Relaxed point defects in Ga7AlAs8 (F-43m)

Each is one defect in a periodic cell, named by the atoms that it adds and removes. Nearby atoms may have rearranged, and its site needn't be the most stable one. Unless it was free, the lattice is the bulk crystal's, which may come from another functional.

Cd in place of one Al atom (Al7As64CdGa56, charge -1), relaxed in r2SCAN:
128
Lattice="-11.3375 0 11.3375 0 11.3375 11.3375 -11.3375 11.3375 0" pbc="T T T"
As -1.416 1.42 1.416
As -4.255 4.253 1.413
As -7.084 7.082 1.415
As -9.919 9.922 1.416
Ga -11.336 8.507 2.832
Ga -8.503 11.338 2.833
As -4.248 7.087 4.249
As -12.733 9.939 4.249
As -9.935 12.738 4.245
As -4.251 1.414 4.251
As -7.082 4.252 4.254
As -1.414 4.253 4.254
As -9.92 7.083 4.251
As -7.082 9.92 4.254
Al -5.668 5.675 5.667
Ga -8.507 8.507 5.67
Al -11.337 11.344 5.662
Ga -14.168 14.168 5.669
As -7.084 1.413 7.085
As -9.922 4.252 7.082
As -4.254 4.253 7.081
As -12.766 7.084 7.082
As -7.087 7.086 7.087
As -1.415 7.082 7.084
As -15.59 9.906 7.083
As -9.927 9.927 7.083
As -4.255 9.92 7.082
As -12.751 12.75 7.088
As -7.085 12.767 7.084
As -9.906 15.589 7.085
Ga -11.34 2.834 8.505
Ga -8.506 5.668 8.507
Ga -11.341 8.497 8.493
Ga -5.67 8.507 8.507
Ga -14.177 11.33 8.495
Ga -8.495 11.339 8.495
Ga -2.833 11.338 8.503
Ga -17.003 14.168 8.505
Ga -11.332 14.179 8.497
Ga -14.168 17.001 8.505
As -9.918 1.419 9.918
As -12.734 4.252 9.94
As -7.082 4.252 9.922
As -15.59 7.084 9.905
As -9.921 7.089 9.922
As -4.251 7.083 9.92
As -18.422 9.94 9.941
As -12.754 9.917 9.919
As -7.084 9.926 9.927
As -1.416 9.922 9.918
As -4.246 12.738 9.935
As -15.583 12.752 9.921
As -9.918 12.754 9.917
As -12.747 15.588 9.926
As -7.085 15.589 9.906
As -9.935 18.429 9.936
Ga -11.337 0.003 11.336
Ga -14.168 2.835 11.334
Ga -8.506 2.834 11.34
Al -11.337 5.67 11.335
Ga -19.84 8.506 11.336
Ga -14.179 8.496 11.332
Ga -8.493 8.496 11.342
Ga -2.832 8.508 11.337
Al -17.009 11.344 11.335
Ga -11.336 11.336 11.336
Al -5.663 11.343 11.336
Ga -14.176 14.178 11.342
Ga -8.497 14.179 11.332
Ga -17.004 17.006 11.349
Al -11.337 17.016 11.336
As -9.941 4.253 12.732
As -15.59 9.926 12.745
As -4.251 9.94 12.732
As -18.427 12.737 12.738
As -9.927 15.589 12.745
As -12.737 18.429 12.737
As -12.751 7.088 12.751
As -7.082 7.083 12.767
As -9.919 9.917 12.755
As -12.754 12.753 12.755
As -7.088 12.75 12.75
As -15.588 15.59 12.766
Ga -11.333 2.835 14.167
Ga -14.167 5.668 14.167
Ga -17.003 8.507 14.166
Ga -11.332 8.495 14.18
Ga -14.178 11.339 14.177
Ga -8.494 11.33 14.178
Ga -17.037 14.16 14.159
Ga -11.34 14.179 14.176
Ga -5.669 14.168 14.168
Ga -19.85 16.974 14.16
Ga -14.157 17.038 14.157
Ga -8.506 17.001 14.167
Ga -16.973 19.853 14.159
Ga -14.168 22.671 14.167
As -18.489 15.521 15.52
As -15.519 18.491 15.519
As -9.905 7.084 15.59
As -12.747 9.925 15.589
As -7.083 9.906 15.59
As -15.588 12.767 15.588
As -9.921 12.752 15.583
As -12.765 15.589 15.588
Ga -14.166 8.507 17.004
Al -11.337 11.344 17.007
Ga -17.005 11.352 17.005
Ga -19.851 14.161 16.973
Ga -14.158 14.16 17.037
Ga -8.504 14.168 17.004
Ga -22.661 17.007 17.006
Cd -17.002 17.002 17.005
Ga -11.348 17.007 17.004
Ga -19.851 19.852 17.038
Ga -14.158 19.853 16.973
Ga -17.005 22.663 17.005
As -9.942 9.941 18.421
As -12.738 12.736 18.427
As -15.519 15.52 18.49
As -18.489 18.489 18.489
Ga -11.335 8.507 19.84
Ga -19.843 22.67 19.842
Ga -16.973 14.161 19.851
Ga -19.852 17.039 19.852
Ga -14.159 16.975 19.85
Ga -17.038 19.853 19.851
Ga -17.006 17.007 22.66
